Relaxed structures: I4/mcm Ta2B(101) on C2/m NbAs2(001)

5 cells of Ta2B(101) on 7 of NbAs2(001), with [13-1] along [150]; the film is strained by +3.9% and −1.3% in the plane and −0.7% along its normal. The learned potential PET-MAD placed the film on the substrate, for up to three pairs of terminations. DFT then relaxed up to 6 Å on each side of the interface, with the rest of the substrate held and the rest of the film rigid, and the same atoms of each slab alone.

The interface (56 As, 35 B, 28 Nb and 70 Ta atoms), relaxed in r2SCAN+rVV10:
189
Lattice="-8.5113 4.6809 0 -6.809 -9.3619 0 0 0 38.4" pbc="T T F"
As -13.617 -3.957 6.641
As -10.212 -3.958 6.641
As -6.808 -3.958 6.641
As -3.403 -3.958 6.641
As -8.51 0.723 6.641
As -5.106 0.723 6.641
As -1.701 0.724 6.641
As -10.212 -6.936 7.098
As -6.808 -6.936 7.098
As -11.915 -2.255 7.098
As -8.51 -2.255 7.098
As -5.106 -2.255 7.098
As -1.701 -2.255 7.098
As -6.808 2.425 7.098
Nb -8.512 -7.724 9.122
Nb -13.619 -3.043 9.122
Nb -10.215 -3.043 9.122
Nb -6.81 -3.044 9.122
Nb -3.406 -3.043 9.122
Nb -8.512 1.637 9.122
Nb -5.108 1.637 9.122
As -11.914 -5.052 9.635
As -8.509 -5.052 9.635
As -5.105 -5.052 9.635
As -10.211 -0.371 9.635
As -6.807 -0.371 9.635
As -3.402 -0.371 9.635
As -8.509 4.31 9.635
As -10.216 -7.227 11.193
As -6.812 -7.227 11.193
As -11.919 -2.546 11.193
As -8.514 -2.546 11.193
As -5.11 -2.546 11.193
As -10.216 2.135 11.193
As -6.812 2.135 11.193
Nb -13.618 -4.566 11.751
Nb -10.214 -4.566 11.751
Nb -6.809 -4.566 11.751
Nb -3.405 -4.566 11.751
Nb -8.511 0.115 11.751
Nb -5.107 0.115 11.751
Nb -1.702 0.115 11.751
As -11.916 -5.399 13.623
As -8.511 -5.399 13.623
As -5.107 -5.399 13.623
As -10.213 -0.718 13.623
As -6.809 -0.718 13.623
As -3.404 -0.718 13.623
As -8.511 3.963 13.623
As -8.55 -7.825 14.007
As -10.192 -3.164 14.024
As -6.812 -3.167 14.037
As -13.619 -3.142 14.004
As -3.434 -3.148 14.014
As -8.503 1.527 14.003
As -5.051 1.525 14.009
Nb -6.856 -8.646 15.848
Nb -11.906 -3.997 15.881
Nb -8.526 -3.995 15.928
Nb -5.1 -3.995 15.916
Nb -10.227 0.7 15.866
Nb -6.749 0.69 15.865
Nb -3.402 0.663 15.925
As -8.466 -1.306 16.299
As -6.826 3.389 16.268
As -11.892 -1.319 16.432
As -1.705 -1.32 16.439
As -10.24 -6.022 16.502
As -6.833 -5.98 16.512
As -5.087 -1.346 16.486
As -13.625 -3.394 17.789
As -8.464 1.223 17.767
As -10.377 -3.624 18.113
As -8.534 -8.169 18.238
As -3.259 -3.509 18.188
As -5.146 1.085 18.192
Nb -8.421 3.93 18.349
As -6.864 -3.494 18.365
Nb -10.003 -0.862 18.363
Nb -12.243 -5.646 18.507
Nb -5.07 -5.42 18.452
Nb -6.926 -0.908 18.512
Nb -8.601 -5.553 18.621
Nb -3.393 -0.817 18.558
Ta -10.3 -7.406 20.193
Ta -9.118 -2.788 20.222
Ta -4.723 -2.723 20.215
Ta -8.243 1.877 20.241
Ta -5.57 -7.491 20.275
B -14.026 -5.338 20.616
B -8.31 -0.619 20.659
B -4.577 -5.332 20.827
Ta -11.451 -4.601 20.81
B -3.506 -0.616 20.849
Ta -1.051 0.034 20.77
Ta -10.667 0.078 20.805
Ta -5.763 0.091 20.793
B -9.196 -5.309 20.871
Ta -6.815 -4.67 20.854
Ta -11.655 -2.153 22.039
Ta -2.143 -2.156 22.024
Ta -5.85 2.564 22.017
Ta -7.895 -6.854 22.066
Ta -6.899 -2.11 22.062
B -10.221 -6.117 22.234
B -9.253 -1.396 22.183
B -4.478 -1.41 22.241
B -8.228 3.244 22.213
B -5.505 -6.12 22.27
Ta -14.014 -4.003 22.677
Ta -9.249 -3.928 22.723
Ta -4.503 -3.945 22.698
Ta -8.245 0.708 22.678
Ta -3.47 0.751 22.715
Ta -11.631 -4.693 23.891
Ta -6.868 -4.686 23.896
Ta -10.622 -0.014 23.885
Ta -5.854 0.003 23.887
Ta -1.081 -0.02 23.876
B -6.833 -7.206 24.275
B -10.605 -2.515 24.281
B -5.835 -2.509 24.281
B -9.565 2.167 24.252
B -4.81 2.172 24.269
Ta -9.213 -6.536 24.504
Ta -12.964 -1.854 24.495
Ta -3.432 -1.854 24.494
Ta -8.211 -1.838 24.492
Ta -7.18 2.832 24.476
Ta -14.084 -4.057 25.737
Ta -9.317 -4.057 25.737
Ta -4.551 -4.057 25.737
Ta -8.296 0.624 25.737
Ta -3.53 0.624 25.737
B -7.976 -8.118 26.049
B -11.721 -3.438 26.049
B -6.955 -3.438 26.049
B -10.7 1.243 26.049
B -5.933 1.243 26.049
Ta -11.635 -5.931 26.362
Ta -6.869 -5.931 26.362
Ta -10.614 -1.25 26.362
Ta -5.848 -1.25 26.362
Ta -1.081 -1.25 26.362
Ta -9.25 -6.55 27.593
Ta -12.995 -1.869 27.593
Ta -8.229 -1.869 27.593
Ta -3.463 -1.869 27.593
Ta -7.207 2.812 27.593
B -12.829 -4.316 27.777
B -8.063 -4.316 27.777
B -3.297 -4.316 27.777
B -7.042 0.365 27.777
B -2.275 0.365 27.777
Ta -6.755 -8.454 28.221
Ta -10.5 -3.773 28.221
Ta -5.733 -3.773 28.221
Ta -9.478 0.908 28.221
Ta -4.712 0.908 28.221
Ta -11.771 -5.938 29.394
Ta -7.005 -5.938 29.394
Ta -10.75 -1.257 29.394
Ta -5.983 -1.257 29.394
Ta -1.217 -1.257 29.394
B -9.451 -5.427 29.842
B -4.685 -5.427 29.842
B -8.43 -0.746 29.842
B -3.664 -0.746 29.842
B -7.409 3.935 29.842
Ta -9.211 -7.897 30.067
Ta -12.956 -3.216 30.067
Ta -8.189 -3.216 30.067
Ta -3.423 -3.216 30.067
Ta -7.168 1.465 30.067
Ta -6.777 -8.529 31.291
B -10.443 -6.193 31.329
B -5.677 -6.193 31.329
Ta -10.522 -3.848 31.291
Ta -5.756 -3.848 31.291
B -9.422 -1.512 31.329
B -4.655 -1.512 31.329
Ta -9.501 0.833 31.291
Ta -4.735 0.833 31.291
B -8.4 3.169 31.329
Ta -12.889 -5.698 31.78
Ta -8.123 -5.698 31.78
Ta -11.868 -1.018 31.78
Ta -7.102 -1.017 31.78
Ta -2.335 -1.017 31.78

The strained slab of I4/mcm Ta2B(101) alone (35 B and 70 Ta atoms), relaxed in r2SCAN+rVV10:
105
Lattice="-8.5113 4.6809 0 -6.809 -9.3619 0 0 0 25.6" pbc="T T F"
Ta -5.557 -7.494 7.057
Ta -9.302 -2.813 7.057
Ta -4.536 -2.813 7.057
Ta -8.281 1.868 7.057
Ta -3.515 1.868 7.057
B -9.314 -5.389 7.518
B -4.548 -5.389 7.518
B -8.293 -0.708 7.518
B -3.526 -0.708 7.518
B -7.272 3.973 7.518
Ta -11.557 -4.739 7.589
Ta -6.791 -4.739 7.589
Ta -10.536 -0.059 7.589
Ta -5.769 -0.059 7.589
Ta -1.003 -0.059 7.589
Ta -7.916 -6.905 8.769
Ta -11.661 -2.224 8.769
Ta -6.895 -2.224 8.769
Ta -2.129 -2.224 8.769
Ta -5.874 2.457 8.769
B -10.261 -6.165 9.021
B -5.495 -6.165 9.021
B -9.239 -1.484 9.021
B -4.473 -1.484 9.021
B -8.218 3.196 9.021
Ta -14.024 -4.009 9.434
Ta -9.258 -4.009 9.434
Ta -4.492 -4.009 9.434
Ta -8.236 0.672 9.434
Ta -3.47 0.672 9.434
Ta -11.634 -4.752 10.622
Ta -6.868 -4.752 10.622
Ta -10.613 -0.071 10.622
Ta -5.847 -0.071 10.622
Ta -1.081 -0.071 10.622
B -6.835 -7.25 11.014
B -10.58 -2.569 11.014
B -5.814 -2.569 11.014
B -9.558 2.112 11.014
B -4.792 2.112 11.014
Ta -9.211 -6.598 11.254
Ta -12.956 -1.917 11.254
Ta -8.189 -1.917 11.254
Ta -3.423 -1.917 11.254
Ta -7.168 2.764 11.254
Ta -14.077 -4.127 12.486
Ta -9.31 -4.127 12.486
Ta -4.544 -4.127 12.486
Ta -8.289 0.554 12.486
Ta -3.523 0.554 12.486
B -7.969 -8.188 12.799
B -11.714 -3.507 12.799
B -6.948 -3.507 12.799
B -10.693 1.174 12.799
B -5.926 1.174 12.799
Ta -11.628 -6.001 13.111
Ta -6.862 -6.001 13.111
Ta -10.607 -1.32 13.111
Ta -5.841 -1.32 13.111
Ta -1.074 -1.32 13.111
Ta -9.243 -6.62 14.343
Ta -12.988 -1.939 14.343
Ta -8.222 -1.939 14.343
Ta -3.456 -1.939 14.343
Ta -7.2 2.742 14.343
B -12.822 -4.386 14.527
B -8.056 -4.386 14.527
B -3.29 -4.386 14.527
B -7.035 0.295 14.527
B -2.268 0.295 14.527
Ta -6.748 -8.524 14.971
Ta -10.493 -3.843 14.971
Ta -5.726 -3.843 14.971
Ta -9.471 0.838 14.971
Ta -4.705 0.838 14.971
Ta -11.764 -6.008 16.143
Ta -6.998 -6.008 16.143
Ta -10.743 -1.327 16.143
Ta -5.976 -1.327 16.143
Ta -1.21 -1.327 16.143
B -9.444 -5.497 16.592
B -4.678 -5.497 16.592
B -8.423 -0.816 16.592
B -3.657 -0.816 16.592
B -7.402 3.865 16.592
Ta -9.204 -7.967 16.817
Ta -12.949 -3.286 16.817
Ta -8.182 -3.286 16.817
Ta -3.416 -3.286 16.817
Ta -7.161 1.395 16.817
Ta -6.77 -8.599 18.041
Ta -10.515 -3.918 18.041
Ta -5.749 -3.918 18.041
Ta -9.494 0.763 18.041
Ta -4.728 0.763 18.041
B -10.436 -6.263 18.079
B -5.67 -6.263 18.079
B -9.415 -1.582 18.079
B -4.648 -1.582 18.079
B -8.393 3.099 18.079
Ta -12.882 -5.768 18.53
Ta -8.116 -5.768 18.53
Ta -11.861 -1.087 18.53
Ta -7.095 -1.087 18.53
Ta -2.328 -1.087 18.53

The interface (56 As, 35 B, 28 Nb and 70 Ta atoms), relaxed in r2SCAN+rVV10:
189
Lattice="-8.5113 4.6809 0 -6.809 -9.3619 0 0 0 38.4" pbc="T T F"
As -10.213 -6.224 6.557
As -6.808 -6.224 6.557
As -11.915 -1.543 6.557
As -8.511 -1.543 6.557
As -5.106 -1.543 6.557
As -1.702 -1.543 6.557
As -6.808 3.138 6.557
Nb -8.51 -7.722 7.948
Nb -13.617 -3.041 7.948
Nb -10.213 -3.041 7.948
Nb -6.808 -3.041 7.948
Nb -3.404 -3.041 7.948
Nb -8.51 1.639 7.948
Nb -5.106 1.639 7.948
As -11.912 -5.067 8.502
As -8.508 -5.067 8.502
As -5.103 -5.067 8.502
As -10.21 -0.386 8.502
As -6.806 -0.386 8.502
As -3.401 -0.386 8.502
As -8.508 4.295 8.502
As -10.213 -7.231 10.046
As -6.809 -7.231 10.046
As -11.916 -2.551 10.046
As -8.511 -2.551 10.046
As -5.107 -2.551 10.046
As -10.213 2.13 10.046
As -6.809 2.13 10.046
Nb -13.617 -4.561 10.639
Nb -10.213 -4.561 10.639
Nb -6.808 -4.561 10.639
Nb -3.404 -4.561 10.639
Nb -8.51 0.12 10.639
Nb -5.106 0.12 10.639
Nb -1.701 0.12 10.639
As -11.916 -5.399 12.503
As -8.511 -5.399 12.503
As -5.107 -5.399 12.503
As -10.213 -0.718 12.503
As -6.809 -0.718 12.503
As -3.404 -0.718 12.503
As -8.511 3.963 12.503
As -8.511 -7.811 12.891
As -13.618 -3.13 12.891
As -10.213 -3.13 12.891
As -6.809 -3.13 12.891
As -3.405 -3.13 12.891
As -8.511 1.551 12.891
As -5.107 1.551 12.891
Nb -11.913 -3.987 14.734
Nb -6.793 -8.657 14.771
Nb -8.5 -3.98 14.781
Nb -5.117 -3.97 14.784
Nb -10.18 0.714 14.771
Nb -6.833 0.716 14.789
Nb -3.421 0.698 14.792
As -11.918 -1.298 15.343
As -10.174 -5.99 15.369
As -6.8 -5.971 15.428
As -8.472 -1.303 15.373
As -5.148 -1.292 15.427
As -1.691 -1.28 15.448
As -6.838 3.389 15.377
As -3.379 -3.3 16.736
As -8.494 -8.047 16.768
As -13.596 -3.371 16.768
As -10.239 -3.414 16.754
As -6.828 -3.41 16.847
As -5.161 1.268 16.817
As -8.531 1.328 16.963
Nb -11.925 -5.421 17.329
Nb -10.229 -0.682 17.316
Nb -5.018 -5.353 17.437
Nb -8.536 -5.466 17.521
Nb -6.875 -0.728 17.497
Nb -3.42 -0.718 17.484
Nb -8.517 4.013 17.517
As -8.797 -1.978 18.925
As -10.353 -6.717 18.956
As -5.096 -1.987 19.047
As -6.532 -6.567 19.066
As -1.758 -0.281 19.53
As -11.477 -0.054 19.517
As -12.318 -4.38 19.586
Ta -14.739 -4.16 20.346
Ta -9.761 -4.196 20.308
Ta -8.875 0.508 20.281
Ta -4.175 0.497 20.332
Ta -5.321 -4.22 20.382
Ta -6.613 2.483 20.807
Ta -8.601 -6.924 20.912
Ta -2.91 -2.303 20.882
B -8.916 3.023 20.851
B -10.925 -6.315 21.033
Ta -12.386 -2.225 20.968
B -9.893 -1.63 21.017
B -6.184 -6.298 21.114
Ta -7.527 -2.237 21.051
B -5.176 -1.579 21.103
Ta -1.753 -0.099 22.237
Ta -6.527 -0.01 22.21
Ta -12.291 -4.794 22.253
Ta -7.555 -4.757 22.268
Ta -11.264 -0.082 22.25
B -9.949 -5.497 22.372
B -5.182 -5.504 22.448
B -8.93 -0.797 22.381
B -4.15 -0.822 22.405
B -7.924 3.848 22.351
Ta -9.924 -2.993 22.835
Ta -8.907 1.694 22.796
Ta -4.119 1.671 22.839
Ta -6.184 -7.708 22.871
Ta -5.14 -3.013 22.876
Ta -8.56 -6.932 24.049
Ta -12.305 -2.241 24.043
Ta -7.547 -2.219 24.042
Ta -2.761 -2.25 24.038
Ta -6.535 2.445 24.016
B -7.571 0.28 24.435
B -2.792 0.259 24.435
B -13.334 -4.421 24.461
B -8.576 -4.402 24.461
B -3.809 -4.424 24.453
Ta -10.966 -5.09 24.669
Ta -6.219 -5.088 24.682
Ta -9.952 -0.4 24.667
Ta -5.2 -0.396 24.657
Ta -0.421 -0.414 24.66
Ta -6.122 -7.558 25.897
Ta -9.867 -2.877 25.897
Ta -5.101 -2.877 25.897
Ta -8.846 1.804 25.897
Ta -4.08 1.804 25.897
B -8.485 -8.178 26.209
B -12.23 -3.497 26.209
B -7.463 -3.497 26.209
B -2.697 -3.497 26.209
B -6.442 1.184 26.209
Ta -13.337 -5.684 26.522
Ta -8.57 -5.684 26.522
Ta -12.315 -1.003 26.522
Ta -7.549 -1.003 26.522
Ta -2.783 -1.004 26.522
Ta -10.956 -5.065 27.753
Ta -6.189 -5.065 27.753
Ta -9.934 -0.384 27.753
Ta -5.168 -0.384 27.753
Ta -0.402 -0.384 27.753
B -7.376 -7.299 27.937
B -11.121 -2.619 27.937
B -6.355 -2.619 27.937
B -10.1 2.062 27.937
B -5.334 2.062 27.937
Ta -13.451 -3.162 28.381
Ta -8.685 -3.162 28.381
Ta -3.918 -3.162 28.381
Ta -7.663 1.52 28.381
Ta -2.897 1.52 28.381
Ta -13.201 -5.677 29.554
Ta -8.435 -5.677 29.554
Ta -12.18 -0.997 29.554
Ta -7.413 -0.996 29.554
Ta -2.647 -0.997 29.554
B -10.754 -6.188 30.003
B -5.988 -6.188 30.003
B -9.733 -1.507 30.003
B -4.967 -1.507 30.003
B -8.712 3.174 30.003
Ta -7.25 -8.399 30.228
Ta -10.995 -3.718 30.228
Ta -6.229 -3.718 30.228
Ta -9.974 0.963 30.228
Ta -5.207 0.963 30.228
Ta -9.683 -7.768 31.451
B -9.763 -5.423 31.489
B -4.997 -5.423 31.489
Ta -13.428 -3.087 31.451
Ta -8.662 -3.087 31.451
Ta -3.896 -3.087 31.451
B -8.741 -0.742 31.489
B -3.975 -0.742 31.489
Ta -7.641 1.594 31.451
B -7.72 3.939 31.489
Ta -12.083 -5.917 31.941
Ta -7.317 -5.917 31.941
Ta -11.062 -1.236 31.941
Ta -6.295 -1.236 31.941
Ta -1.529 -1.236 31.941

The interface (56 As, 35 B, 28 Nb and 70 Ta atoms), relaxed in r2SCAN+rVV10:
189
Lattice="-8.5113 4.6809 0 -6.809 -9.3619 0 0 0 38.4" pbc="T T F"
As -8.521 -8.19 6.763
As -13.628 -3.509 6.763
As -10.223 -3.509 6.763
As -6.819 -3.509 6.763
As -3.414 -3.509 6.763
As -8.521 1.172 6.763
As -5.117 1.172 6.763
Nb -10.214 -6.08 7.101
Nb -6.809 -6.08 7.101
Nb -11.916 -1.399 7.101
Nb -8.512 -1.399 7.101
Nb -5.107 -1.399 7.101
Nb -1.703 -1.399 7.101
Nb -6.809 3.282 7.101
As -11.916 -6.347 8.984
As -8.512 -6.347 8.984
As -5.107 -6.347 8.984
As -10.214 -1.666 8.984
As -6.81 -1.666 8.984
As -3.405 -1.666 8.984
As -8.512 3.015 8.984
Nb -6.81 -8.437 9.145
Nb -11.917 -3.756 9.145
Nb -8.512 -3.756 9.145
Nb -5.108 -3.756 9.145
Nb -10.214 0.925 9.145
Nb -6.81 0.925 9.145
Nb -3.405 0.925 9.145
As -13.619 -4.533 11.077
As -10.215 -4.533 11.077
As -6.81 -4.533 11.077
As -3.406 -4.533 11.077
As -8.512 0.148 11.077
As -5.108 0.148 11.077
As -1.703 0.148 11.077
As -10.213 -6.978 11.482
As -6.809 -6.978 11.482
As -11.916 -2.297 11.482
As -8.511 -2.297 11.482
As -5.107 -2.297 11.482
As -1.702 -2.297 11.482
As -6.809 2.384 11.482
Nb -8.511 -7.811 13.354
Nb -13.618 -3.13 13.354
Nb -10.213 -3.13 13.354
Nb -6.809 -3.13 13.354
Nb -3.405 -3.13 13.354
Nb -8.511 1.55 13.354
Nb -5.107 1.551 13.354
As -8.509 -5.128 13.949
As -3.376 -0.458 13.948
As -11.936 -5.128 13.994
As -5.074 -5.148 13.962
As -10.227 -0.451 14.003
As -6.825 -0.449 13.957
As -8.532 4.222 14.015
As -10.204 -7.182 15.345
As -5.078 -2.528 15.336
As -6.833 -7.234 15.415
As -8.486 -2.517 15.392
As -10.246 2.121 15.435
As -6.83 2.15 15.402
As -11.941 -2.564 15.453
Nb -5.063 0.162 15.947
Nb -10.163 -4.505 16.015
Nb -6.75 -4.544 15.967
Nb -13.677 -4.568 16.092
Nb -3.47 -4.609 16.131
Nb -8.513 0.139 16.051
Nb -1.779 0.133 16.099
As -11.854 -5.356 17.848
As -8.377 -5.301 17.828
As -6.712 -0.626 17.82
As -10.163 -0.792 17.949
As -3.494 -0.745 17.856
As -5.312 -5.502 18.039
As -8.617 3.878 17.979
As -6.43 -2.942 18.067
As -4.937 1.654 18.123
As -9.084 -7.542 18.223
As -3.702 -3.08 18.229
As -13.918 -3.272 18.402
As -9.945 -3.239 18.367
As -8.533 1.423 18.396
Ta -7.336 -4.192 20.058
Ta -11.911 -4.091 20.115
Ta -1.138 0.515 20.079
Ta -10.747 0.571 20.113
Ta -6.271 0.591 20.089
Ta -10.659 -6.871 20.613
Ta -4.877 -2.156 20.567
Ta -5.868 -6.769 20.655
Ta -9.666 -2.138 20.677
Ta -8.583 2.546 20.698
B -8.159 -6.199 20.785
B -7.179 -1.458 20.78
B -11.909 -1.432 20.782
B -2.324 -1.429 20.765
B -6.14 3.227 20.781
Ta -4.765 -4.599 21.945
Ta -3.755 0.042 21.924
Ta -9.562 -4.665 21.964
Ta -14.288 -4.62 21.991
Ta -8.526 0.041 21.991
B -6.158 -0.712 22.138
B -11.947 -5.401 22.152
B -7.179 -5.386 22.182
B -10.934 -0.688 22.186
B -1.381 -0.687 22.193
Ta -8.198 -7.554 22.587
Ta -11.948 -2.857 22.591
Ta -7.188 -2.862 22.557
Ta -2.414 -2.845 22.575
Ta -6.154 1.816 22.583
Ta -10.586 -6.802 23.78
Ta -5.824 -6.79 23.793
Ta -9.564 -2.125 23.787
Ta -4.804 -2.108 23.773
Ta -8.543 2.565 23.794
B -6.864 -8.97 24.192
B -10.616 -4.294 24.181
B -5.851 -4.284 24.169
B -9.598 0.391 24.183
B -4.826 0.387 24.174
Ta -13.008 -4.953 24.414
Ta -8.251 -4.951 24.403
Ta -11.997 -0.266 24.41
Ta -7.226 -0.273 24.406
Ta -2.464 -0.267 24.404
Ta -8.15 -7.426 25.637
Ta -11.895 -2.745 25.637
Ta -7.129 -2.745 25.637
Ta -2.363 -2.745 25.637
Ta -6.108 1.936 25.637
B -14.258 -3.365 25.949
B -9.492 -3.365 25.949
B -4.725 -3.365 25.949
B -8.47 1.316 25.949
B -3.704 1.316 25.949
Ta -10.599 -5.552 26.262
Ta -5.832 -5.552 26.262
Ta -9.577 -0.871 26.262
Ta -4.811 -0.871 26.262
Ta -8.556 3.81 26.262
Ta -12.984 -4.933 27.494
Ta -8.217 -4.933 27.494
Ta -11.962 -0.252 27.494
Ta -7.196 -0.252 27.494
Ta -2.43 -0.252 27.494
B -9.405 -7.167 27.677
B -13.149 -2.486 27.677
B -8.383 -2.486 27.677
B -3.617 -2.486 27.677
B -7.362 2.195 27.677
Ta -6.968 -7.71 28.121
Ta -10.713 -3.029 28.121
Ta -5.947 -3.029 28.121
Ta -9.692 1.652 28.121
Ta -4.925 1.652 28.121
Ta -10.463 -5.545 29.294
Ta -5.697 -5.545 29.294
Ta -9.442 -0.864 29.294
Ta -4.675 -0.864 29.294
Ta -8.42 3.817 29.294
B -12.782 -6.056 29.743
B -8.016 -6.056 29.743
B -11.761 -1.375 29.743
B -6.995 -1.375 29.743
B -2.229 -1.375 29.743
Ta -13.023 -3.586 29.968
Ta -8.257 -3.586 29.968
Ta -3.491 -3.586 29.968
Ta -7.236 1.095 29.968
Ta -2.469 1.095 29.968
Ta -6.945 -7.635 31.191
B -11.791 -5.29 31.229
B -7.025 -5.29 31.229
Ta -10.69 -2.954 31.191
Ta -5.924 -2.954 31.191
B -10.77 -0.609 31.229
B -6.003 -0.609 31.229
B -1.237 -0.609 31.229
Ta -9.669 1.727 31.191
Ta -4.903 1.727 31.191
Ta -9.345 -5.785 31.681
Ta -4.578 -5.785 31.681
Ta -8.323 -1.104 31.681
Ta -3.557 -1.104 31.681
Ta -7.302 3.577 31.681
